Relaxed structures from a DFT study of SiMe3(NMe2) adsorbed on fluorinated bixbyite Y2O3(111), with 3.1 bridging F per nm²

They can include metastable forms and reference structures, such as a clean host or a free molecule. Learned potentials proposed many of the starting structures, and made any amorphous part.

A slab (C5F12H15NO66SiY48), relaxed in r2SCAN+rVV10 with the first 43 atoms held:
148
Lattice="14.9658 0 0 -7.4829 12.9608 0 0 0 30" pbc="T T F"
F 4.047 0.017 5.001
F 12.923 3.493 5
F 5.474 9.456 5.006
F 0.049 6.609 5.212
F -1.782 9.61 5.212
F 1.732 9.696 5.212
O 3.622 6.319 5.573
O -3.82 6.661 5.574
O 0.197 12.935 5.573
O 10.936 0.109 5.799
O 9.258 3.16 5.781
O 2.113 3.43 5.799
O 5.593 3.358 5.781
O 7.597 6.435 5.781
O 9.4 9.412 5.8
Y -1.974 5.538 6.064
Y 3.67 8.479 6.064
Y -1.698 11.896 6.064
Y 3.773 2.04 6.223
Y 7.346 2.067 6.154
Y 11.31 2.242 6.223
Y 9.499 5.325 6.154
Y 5.602 5.561 6.154
Y 7.366 8.671 6.223
Y 0 8.637 6.348
Y 1.764 5.469 6.401
Y -3.626 8.694 6.401
Y 1.86 11.75 6.401
Y 0.272 2.369 6.498
Y -5.563 11.536 6.499
Y 5.291 12.004 6.497
O 1.866 0.789 6.745
O 13.347 1.215 6.743
O 7.237 10.947 6.746
O 5.519 0.789 7.097
O 11.52 4.381 7.097
O -0.263 4.499 7.071
O 5.409 7.783 7.095
O 3.713 10.479 7.072
O -3.451 10.934 7.072
O -1.658 7.551 7.281
O 1.77 7.746 7.28
O -0.112 10.617 7.281
O 7.578 2.322 8.296
O 5.694 5.232 8.298
O 9.161 5.401 8.295
O 11.043 1.95 8.457
O 3.649 2.42 8.46
O 7.75 8.585 8.457
O 2.033 5.147 8.616
O -4.04 8.624 8.619
O 2.007 12.151 8.613
O 0.249 2.142 8.718
O -5.745 11.661 8.726
O 5.499 12.103 8.719
Y 2.116 0.926 9.092
Y 13.097 1.365 9.094
Y 7.233 10.657 9.097
Y 5.634 1.334 9.185
Y 10.991 4.215 9.186
Y 5.815 7.411 9.187
Y 0 4.32 9.298
Y 7.479 4.319 9.345
Y -3.725 10.782 9.325
Y 3.732 10.804 9.298
Y 9.15 1.233 9.443
Y 9.322 7.307 9.44
Y 3.97 4.419 9.453
Y 1.868 7.271 9.502
Y -2.122 7.713 9.519
Y 0.241 10.951 9.508
O -0.253 6.489 9.879
O 1.98 9.496 9.869
O -1.721 9.924 9.899
O 4.025 0.004 9.991
O 12.939 3.483 9.995
O 5.472 9.463 9.996
O 7.22 0.076 10.158
O 11.299 6.216 10.164
O 3.924 6.68 10.171
O 5.787 3.221 10.373
O 9.276 3.406 10.369
O 7.37 6.329 10.368
O 13.191 0.884 11.327
O 1.648 1.096 11.325
O 7.598 10.984 11.329
O 9.571 0.868 11.532
O 0.27 4.147 11.528
O 3.442 4.244 11.543
O 9.424 7.856 11.518
O 3.744 11.124 11.531
O -3.999 10.627 11.579
O 1.619 7.42 11.831
O -1.884 7.838 11.848
O 0.268 10.698 11.829
Y -0.27 6.265 12.097
Y 2.182 9.592 12.091
Y -1.758 3.166 12.201
Y 5.611 9.857 12.201
Y -1.859 10.058 12.193
Y -3.87 12.895 12.186
Y 14.963 -0.001 12.253
Y 3.644 6.388 12.401
Y -3.793 6.597 12.393
Y 0.134 12.952 12.386
Y 11.313 0.165 12.546
Y 9.368 3.076 12.519
Y 5.453 3.312 12.522
Y 7.613 6.575 12.516
Y 1.962 3.086 12.552
Y 9.164 9.702 12.551
O -2.109 5.208 12.811
O 4.012 8.534 12.814
O -1.914 12.219 12.769
O 7.369 2.211 12.889
O 9.369 5.28 12.881
O 5.692 5.48 12.888
O 3.802 1.959 13.072
O 11.362 2.32 13.063
O 7.262 8.675 13.056
F -0.055 2.031 13.401
F 5.746 11.9 13.4
F -5.71 11.995 13.397
F 1.996 5.163 13.61
F 2.029 12.173 13.646
F -4.192 8.523 13.695
H 0.738 8.573 14.068
H -1.394 7.464 14.4
H 0.937 10.313 14.494
H -3.638 11.235 14.742
C 0.463 9.37 14.778
N -1 9.509 14.809
H 6.309 0.007 14.928
C -1.563 8.2 15.194
H -2.642 8.271 15.322
H 0.398 12.266 15.405
H 0.875 9.057 15.748
C -0.651 12.383 15.689
C -3.384 10.973 15.771
H -3.946 10.078 16.04
Si -1.545 10.772 15.972
H -1.104 7.813 16.113
H -3.732 11.793 16.405
H 6.82 0 16.617
C -1.174 10.179 17.71
H -0.109 9.993 17.87
H -1.718 9.27 17.972
H -1.473 10.953 18.421

A slab (C5F12H15NO66SiY48), relaxed in r2SCAN+rVV10 with the first 43 atoms held:
148
Lattice="14.9658 0 0 -7.4829 12.9608 0 0 0 30" pbc="T T F"
F 4.047 0.017 5.001
F 12.923 3.493 5
F 5.474 9.456 5.006
F 0.049 6.609 5.212
F -1.782 9.61 5.212
F 1.732 9.696 5.212
O 3.622 6.319 5.573
O -3.82 6.661 5.574
O 0.197 12.935 5.573
O 10.936 0.109 5.799
O 9.258 3.16 5.781
O 2.113 3.43 5.799
O 5.593 3.358 5.781
O 7.597 6.435 5.781
O 9.4 9.412 5.8
Y -1.974 5.538 6.064
Y 3.67 8.479 6.064
Y -1.698 11.896 6.064
Y 3.773 2.04 6.223
Y 7.346 2.067 6.154
Y 11.31 2.242 6.223
Y 9.499 5.325 6.154
Y 5.602 5.561 6.154
Y 7.366 8.671 6.223
Y 0 8.637 6.348
Y 1.764 5.469 6.401
Y -3.626 8.694 6.401
Y 1.86 11.75 6.401
Y 0.272 2.369 6.498
Y -5.563 11.536 6.499
Y 5.291 12.004 6.497
O 1.866 0.789 6.745
O 13.347 1.215 6.743
O 7.237 10.947 6.746
O 5.519 0.789 7.097
O 11.52 4.381 7.097
O -0.263 4.499 7.071
O 5.409 7.783 7.095
O 3.713 10.479 7.072
O -3.451 10.934 7.072
O -1.658 7.551 7.281
O 1.77 7.746 7.28
O -0.112 10.617 7.281
O 7.587 2.313 8.298
O 5.707 5.231 8.294
O 9.163 5.398 8.294
O 11.043 1.946 8.457
O 3.653 2.416 8.454
O 7.75 8.587 8.453
O 2.027 5.147 8.62
O -4.046 8.626 8.612
O 2.008 12.143 8.618
O 0.255 2.15 8.724
O -5.749 11.668 8.72
O 5.497 12.099 8.717
Y 2.118 0.932 9.096
Y 13.102 1.361 9.087
Y 7.232 10.658 9.093
Y 5.64 1.327 9.187
Y 10.996 4.213 9.186
Y 5.814 7.408 9.184
Y 0.004 4.336 9.325
Y 7.485 4.315 9.346
Y -3.74 10.79 9.3
Y 3.736 10.794 9.3
Y 3.974 4.416 9.433
Y 9.318 7.308 9.434
Y 9.154 1.227 9.451
Y 1.853 7.258 9.524
Y -2.124 7.699 9.508
Y 0.252 10.94 9.505
O -0.264 6.5 9.908
O 1.986 9.483 9.886
O -1.731 9.925 9.873
O 4.03 0.006 9.993
O 12.951 3.471 9.981
O 5.48 9.463 9.99
O 11.286 6.224 10.148
O 7.221 0.058 10.166
O 3.923 6.674 10.156
O 5.799 3.215 10.366
O 9.285 3.402 10.375
O 7.374 6.33 10.366
O 13.191 0.871 11.323
O 1.651 1.091 11.33
O 7.602 10.986 11.326
O 9.572 0.858 11.54
O 3.45 4.226 11.506
O 9.42 7.86 11.52
O -4.022 10.642 11.536
O 3.748 11.114 11.532
O 0.277 4.182 11.587
O 0.255 10.659 11.827
O 1.616 7.393 11.88
O -1.92 7.853 11.855
Y 2.191 9.577 12.105
Y -1.912 10.068 12.101
Y -1.751 3.139 12.177
Y -0.334 6.303 12.196
Y 5.621 9.857 12.194
Y -3.863 12.894 12.197
Y -7.481 12.959 12.257
Y 3.677 6.367 12.389
Y 11.147 6.607 12.374
Y 0.133 12.929 12.395
Y 9.379 3.07 12.524
Y 5.468 3.3 12.514
Y 7.612 6.578 12.515
Y 9.162 9.716 12.545
Y 11.308 0.147 12.555
Y 1.988 3.085 12.551
O -2.19 5.164 12.69
O 4.041 8.517 12.777
O -1.913 12.192 12.791
O 7.381 2.195 12.888
O 9.361 5.282 12.894
O 5.712 5.467 12.875
O 3.822 1.952 13.058
O 11.369 2.3 13.077
O 7.273 8.681 13.063
F -0.048 2.023 13.409
F 5.749 11.896 13.404
F -5.699 11.987 13.402
F 2.008 12.114 13.626
F 2.276 5.06 13.713
F -4.116 8.626 13.66
H -0.298 9.841 14.038
H 1.973 7.828 14.388
H -1.906 9.425 14.759
H -2.614 5.683 14.87
H -0.549 4.557 14.975
H -2.731 7.455 15.007
C -0.842 9.591 14.958
N -0.76 6.651 15.061
H 0.943 5.424 15.368
C -2.204 6.568 15.361
C 1.779 8.114 15.426
C -0.132 5.404 15.533
H 2.203 9.108 15.592
H -0.77 10.479 15.588
Si -0.048 8.106 15.78
H 2.339 7.415 16.051
H -2.384 6.472 16.441
H -0.341 5.219 16.596
C -0.361 8.179 17.62
H -1.418 8.32 17.854
H -0.02 7.276 18.13
H 0.184 9.023 18.052

A slab (C5F12H15NO66SiY48), relaxed in r2SCAN+rVV10 with the first 43 atoms held:
148
Lattice="14.9658 0 0 -7.4829 12.9608 0 0 0 30" pbc="T T F"
F 4.047 0.017 5.001
F 12.923 3.493 5
F 5.474 9.456 5.006
F 0.049 6.609 5.212
F -1.782 9.61 5.212
F 1.732 9.696 5.212
O 3.622 6.319 5.573
O -3.82 6.661 5.574
O 0.197 12.935 5.573
O 10.936 0.109 5.799
O 9.258 3.16 5.781
O 2.113 3.43 5.799
O 5.593 3.358 5.781
O 7.597 6.435 5.781
O 9.4 9.412 5.8
Y -1.974 5.538 6.064
Y 3.67 8.479 6.064
Y -1.698 11.896 6.064
Y 3.773 2.04 6.223
Y 7.346 2.067 6.154
Y 11.31 2.242 6.223
Y 9.499 5.325 6.154
Y 5.602 5.561 6.154
Y 7.366 8.671 6.223
Y 0 8.637 6.348
Y 1.764 5.469 6.401
Y -3.626 8.694 6.401
Y 1.86 11.75 6.401
Y 0.272 2.369 6.498
Y -5.563 11.536 6.499
Y 5.291 12.004 6.497
O 1.866 0.789 6.745
O 13.347 1.215 6.743
O 7.237 10.947 6.746
O 5.519 0.789 7.097
O 11.52 4.381 7.097
O -0.263 4.499 7.071
O 5.409 7.783 7.095
O 3.713 10.479 7.072
O -3.451 10.934 7.072
O -1.658 7.551 7.281
O 1.77 7.746 7.28
O -0.112 10.617 7.281
O 7.58 2.32 8.295
O 5.705 5.234 8.295
O 9.164 5.408 8.297
O 11.044 1.95 8.456
O 3.653 2.415 8.455
O 7.755 8.586 8.457
O 2.034 5.144 8.612
O -4.043 8.623 8.616
O 2.007 12.139 8.621
O 0.252 2.144 8.72
O -5.746 11.668 8.718
O 5.491 12.103 8.724
Y 2.119 0.93 9.095
Y 13.099 1.364 9.095
Y 7.233 10.663 9.088
Y 5.641 1.327 9.186
Y 10.991 4.212 9.186
Y 5.816 7.412 9.186
Y 0.009 4.324 9.3
Y 7.482 4.32 9.345
Y -3.735 10.795 9.299
Y 3.722 10.791 9.323
Y 9.15 1.227 9.437
Y 3.975 4.413 9.435
Y 1.875 7.276 9.512
Y 9.321 7.308 9.451
Y -2.127 7.7 9.499
Y 0.265 10.929 9.525
O -0.246 6.495 9.873
O 1.983 9.483 9.909
O -1.728 9.932 9.883
O 4.03 0.009 9.993
O 12.944 3.486 9.996
O 5.482 9.475 9.982
O 7.22 0.053 10.165
O 11.296 6.212 10.164
O 3.927 6.662 10.15
O 5.796 3.217 10.367
O 9.277 3.407 10.367
O 7.373 6.336 10.374
O 13.2 0.885 11.328
O 1.653 1.088 11.327
O 7.616 10.985 11.324
O 9.577 0.868 11.511
O 0.278 4.161 11.538
O 3.449 4.225 11.52
O 9.436 7.855 11.542
O -4.02 10.645 11.529
O 3.73 11.109 11.581
O -1.896 7.835 11.793
O 1.633 7.385 11.87
O 0.259 10.651 11.881
Y -0.287 6.279 12.095
Y -1.918 10.046 12.103
Y -1.751 3.171 12.2
Y 2.193 9.542 12.209
Y 5.64 9.87 12.178
Y -3.861 12.893 12.197
Y 0.004 0 12.256
Y 3.665 6.35 12.377
Y -3.781 6.603 12.391
Y 0.131 12.941 12.396
Y 11.309 0.178 12.543
Y 1.972 3.078 12.548
Y 9.368 3.076 12.514
Y 5.463 3.299 12.516
Y 7.615 6.582 12.524
Y 9.182 9.715 12.552
O 4.103 8.482 12.704
O -2.11 5.213 12.813
O -1.918 12.177 12.797
O 7.371 2.198 12.88
O 9.37 5.286 12.885
O 5.708 5.462 12.893
O 3.812 1.953 13.062
O 11.364 2.334 13.053
O 7.29 8.691 13.078
F -0.049 2.031 13.401
F 5.757 11.906 13.408
F -5.692 11.988 13.404
F -3.998 8.647 13.616
F 2.083 5.084 13.659
F 1.993 12.36 13.695
H -0.403 8.35 13.761
H -0.605 11.311 14.667
H 3.626 7.783 14.828
C -0.597 8.183 14.828
H 1.993 7.079 14.884
H -1.665 8.349 14.997
N 2.101 9.205 15.042
H 4.03 10.044 15.002
H -0.393 7.132 15.058
C 2.642 7.852 15.298
H 2.734 11.194 15.384
C 3.088 10.179 15.544
C -0.168 11.096 15.646
Si 0.495 9.364 15.789
H 0.589 11.855 15.848
H 2.768 7.66 16.372
H -0.973 11.224 16.375
H 3.305 10.028 16.611
C 0.54 8.874 17.592
H 0.831 7.834 17.74
H -0.455 9.002 18.027
H 1.226 9.502 18.166

A slab (C5F12H15NO66SiY48), relaxed in r2SCAN+rVV10 with the first 43 atoms held:
148
Lattice="14.9658 0 0 -7.4829 12.9608 0 0 0 30" pbc="T T F"
F 4.047 0.017 5.001
F 12.923 3.493 5
F 5.474 9.456 5.006
F 0.049 6.609 5.212
F -1.782 9.61 5.212
F 1.732 9.696 5.212
O 3.622 6.319 5.573
O -3.82 6.661 5.574
O 0.197 12.935 5.573
O 10.936 0.109 5.799
O 9.258 3.16 5.781
O 2.113 3.43 5.799
O 5.593 3.358 5.781
O 7.597 6.435 5.781
O 9.4 9.412 5.8
Y -1.974 5.538 6.064
Y 3.67 8.479 6.064
Y -1.698 11.896 6.064
Y 3.773 2.04 6.223
Y 7.346 2.067 6.154
Y 11.31 2.242 6.223
Y 9.499 5.325 6.154
Y 5.602 5.561 6.154
Y 7.366 8.671 6.223
Y 0 8.637 6.348
Y 1.764 5.469 6.401
Y -3.626 8.694 6.401
Y 1.86 11.75 6.401
Y 0.272 2.369 6.498
Y -5.563 11.536 6.499
Y 5.291 12.004 6.497
O 1.866 0.789 6.745
O 13.347 1.215 6.743
O 7.237 10.947 6.746
O 5.519 0.789 7.097
O 11.52 4.381 7.097
O -0.263 4.499 7.071
O 5.409 7.783 7.095
O 3.713 10.479 7.072
O -3.451 10.934 7.072
O -1.658 7.551 7.281
O 1.77 7.746 7.28
O -0.112 10.617 7.281
O 7.578 2.322 8.295
O 5.694 5.23 8.297
O 9.161 5.399 8.294
O 11.046 1.951 8.453
O 3.649 2.419 8.458
O 7.75 8.585 8.454
O 2.03 5.146 8.617
O -4.037 8.628 8.62
O 2.011 12.148 8.612
O 0.249 2.146 8.717
O -5.745 11.66 8.725
O 5.499 12.101 8.719
Y 2.114 0.928 9.089
Y 13.099 1.364 9.092
Y 7.234 10.657 9.096
Y 5.636 1.328 9.187
Y 10.993 4.217 9.185
Y 5.814 7.409 9.185
Y -0.002 4.324 9.3
Y 7.479 4.317 9.345
Y -3.727 10.785 9.326
Y 3.733 10.801 9.3
Y 9.154 1.233 9.434
Y 9.322 7.307 9.432
Y 3.97 4.415 9.45
Y 1.866 7.267 9.505
Y -2.122 7.722 9.524
Y 0.249 10.947 9.508
O -0.261 6.495 9.887
O 1.981 9.492 9.871
O -1.718 9.935 9.909
O 4.017 0.004 9.983
O 12.941 3.479 9.99
O 5.475 9.464 9.993
O 7.232 0.071 10.148
O 11.303 6.222 10.156
O 3.924 6.673 10.165
O 5.788 3.215 10.374
O 9.279 3.406 10.366
O 7.368 6.328 10.365
O 13.198 0.88 11.325
O 1.644 1.097 11.324
O 7.605 10.981 11.33
O 9.582 0.869 11.519
O 0.27 4.154 11.533
O 3.441 4.237 11.539
O 9.418 7.856 11.505
O 3.745 11.119 11.537
O -3.997 10.625 11.588
O 1.622 7.405 11.83
O -1.888 7.86 11.878
O 0.282 10.694 11.856
Y -0.284 6.271 12.107
Y 2.195 9.576 12.098
Y -1.755 3.16 12.193
Y 5.618 9.856 12.196
Y -1.853 10.094 12.195
Y -3.886 12.903 12.179
Y 7.482 12.956 12.257
Y 7.633 0 12.375
Y 3.65 6.376 12.395
Y 11.159 6.588 12.388
Y 11.317 0.165 12.546
Y 9.375 3.075 12.515
Y 5.454 3.299 12.523
Y 7.608 6.572 12.514
Y 1.959 3.09 12.555
Y 9.163 9.692 12.551
O -1.913 12.269 12.695
O -2.128 5.197 12.775
O 4.036 8.515 12.788
O 7.379 2.209 12.894
O 9.361 5.276 12.874
O 5.695 5.467 12.887
O 3.793 1.961 13.078
O 11.366 2.318 13.063
O 7.264 8.671 13.058
F -0.054 2.029 13.404
F 5.749 11.899 13.402
F -5.705 11.986 13.41
F 2.01 5.158 13.628
F -4.238 8.451 13.713
F 2.043 12.223 13.667
H 1.281 8.307 14.077
H -1.632 7.363 14.349
H 1.638 9.964 14.725
H -1.28 12.374 14.885
C 1.3 8.95 14.966
H -3.265 11.097 14.986
H 0.329 11.623 15.024
N -1.324 10.282 15.067
C -1.254 7.349 15.376
H -3.216 9.373 15.377
C -0.703 11.586 15.376
H -0.569 6.502 15.482
C -2.718 10.326 15.542
H 2.055 8.513 15.624
Si -0.392 8.951 15.773
H -2.113 7.15 16.02
H -0.703 11.785 16.456
H -2.778 10.595 16.606
C -0.201 9.156 17.619
H 0.413 10.021 17.877
H 0.287 8.273 18.039
H -1.165 9.264 18.12

A slab (C5F12H15NO66SiY48), relaxed in r2SCAN+rVV10 with the first 43 atoms held:
148
Lattice="14.9658 0 0 -7.4829 12.9608 0 0 0 30" pbc="T T F"
F 4.047 0.017 5.001
F 12.923 3.493 5
F 5.474 9.456 5.006
F 0.049 6.609 5.212
F -1.782 9.61 5.212
F 1.732 9.696 5.212
O 3.622 6.319 5.573
O -3.82 6.661 5.574
O 0.197 12.935 5.573
O 10.936 0.109 5.799
O 9.258 3.16 5.781
O 2.113 3.43 5.799
O 5.593 3.358 5.781
O 7.597 6.435 5.781
O 9.4 9.412 5.8
Y -1.974 5.538 6.064
Y 3.67 8.479 6.064
Y -1.698 11.896 6.064
Y 3.773 2.04 6.223
Y 7.346 2.067 6.154
Y 11.31 2.242 6.223
Y 9.499 5.325 6.154
Y 5.602 5.561 6.154
Y 7.366 8.671 6.223
Y 0 8.637 6.348
Y 1.764 5.469 6.401
Y -3.626 8.694 6.401
Y 1.86 11.75 6.401
Y 0.272 2.369 6.498
Y -5.563 11.536 6.499
Y 5.291 12.004 6.497
O 1.866 0.789 6.745
O 13.347 1.215 6.743
O 7.237 10.947 6.746
O 5.519 0.789 7.097
O 11.52 4.381 7.097
O -0.263 4.499 7.071
O 5.409 7.783 7.095
O 3.713 10.479 7.072
O -3.451 10.934 7.072
O -1.658 7.551 7.281
O 1.77 7.746 7.28
O -0.112 10.617 7.281
O 7.582 2.321 8.296
O 5.702 5.234 8.296
O 9.167 5.409 8.298
O 11.041 1.952 8.457
O 3.653 2.417 8.455
O 7.753 8.587 8.46
O 2.033 5.141 8.612
O -4.04 8.622 8.617
O 2.008 12.147 8.618
O 0.25 2.14 8.719
O -5.748 11.668 8.722
O 5.496 12.103 8.722
Y 2.121 0.931 9.095
Y 13.095 1.366 9.095
Y 7.23 10.656 9.104
Y 5.639 1.331 9.186
Y 10.992 4.216 9.188
Y 5.814 7.417 9.192
Y 0.004 4.316 9.299
Y 7.482 4.321 9.344
Y -3.74 10.794 9.303
Y 3.737 10.802 9.312
Y 9.151 1.231 9.447
Y 3.975 4.415 9.443
Y 1.872 7.262 9.499
Y 9.323 7.31 9.451
Y -2.121 7.702 9.507
Y 0.254 10.946 9.509
O -0.253 6.486 9.875
O 1.983 9.488 9.87
O -1.731 9.929 9.883
O 4.033 0.007 9.996
O 12.941 3.486 9.993
O 5.477 9.472 10.009
O 7.218 0.061 10.165
O 11.305 6.221 10.172
O 3.923 6.663 10.152
O 5.794 3.22 10.368
O 9.279 3.409 10.37
O 7.375 6.335 10.368
O 13.191 0.89 11.323
O 1.662 1.099 11.323
O 7.611 10.977 11.332
O 9.573 0.867 11.527
O 0.275 4.146 11.53
O 3.446 4.23 11.53
O 9.43 7.854 11.539
O -4.019 10.642 11.536
O 3.729 11.122 11.56
O 1.624 7.395 11.834
O -1.862 7.843 11.846
O 0.258 10.664 11.847
Y -0.269 6.262 12.097
Y 2.185 9.558 12.098
Y -1.908 10.057 12.105
Y 0.006 0.004 12.238
Y -1.756 3.163 12.2
Y 5.609 9.868 12.239
Y -3.86 12.895 12.204
Y 3.654 6.358 12.386
Y -3.777 6.606 12.405
Y 0.125 12.941 12.402
Y 9.369 3.076 12.52
Y 5.462 3.305 12.518
Y 7.622 6.577 12.517
Y 11.301 0.168 12.565
Y 1.968 3.08 12.552
Y 9.174 9.712 12.554
O 4.044 8.489 12.721
O -2.108 5.208 12.805
O -1.915 12.178 12.808
O 7.37 2.203 12.881
O 9.378 5.286 12.886
O 5.709 5.47 12.88
O 3.811 1.958 13.066
O 11.362 2.325 13.065
O 7.276 8.678 13.089
F -0.05 2.028 13.397
F 5.78 11.94 13.379
F -5.698 11.993 13.399
F 2.026 5.141 13.626
F -4.037 8.626 13.621
F 1.968 12.285 13.685
H 1.704 8.397 14.344
H 1.754 10.191 14.645
H 4.824 7.331 14.842
C 1.804 9.192 15.095
H 4.72 12.316 15.544
H 3.403 6.533 15.559
H 6.275 9.054 15.632
H 6.541 10.793 15.551
C 4.181 7.288 15.723
H 0.93 9.112 15.747
N 4.525 10.229 15.656
H 3.059 11.745 15.781
C 5.925 10.014 16.011
Si 3.406 8.95 16.071
C 4.101 11.568 16.053
H 4.787 6.94 16.563
H 6.101 10.058 17.099
H 4.213 11.745 17.134
C 2.946 9.035 17.888
H 2.413 9.957 18.132
H 2.298 8.2 18.164
H 3.832 8.984 18.527
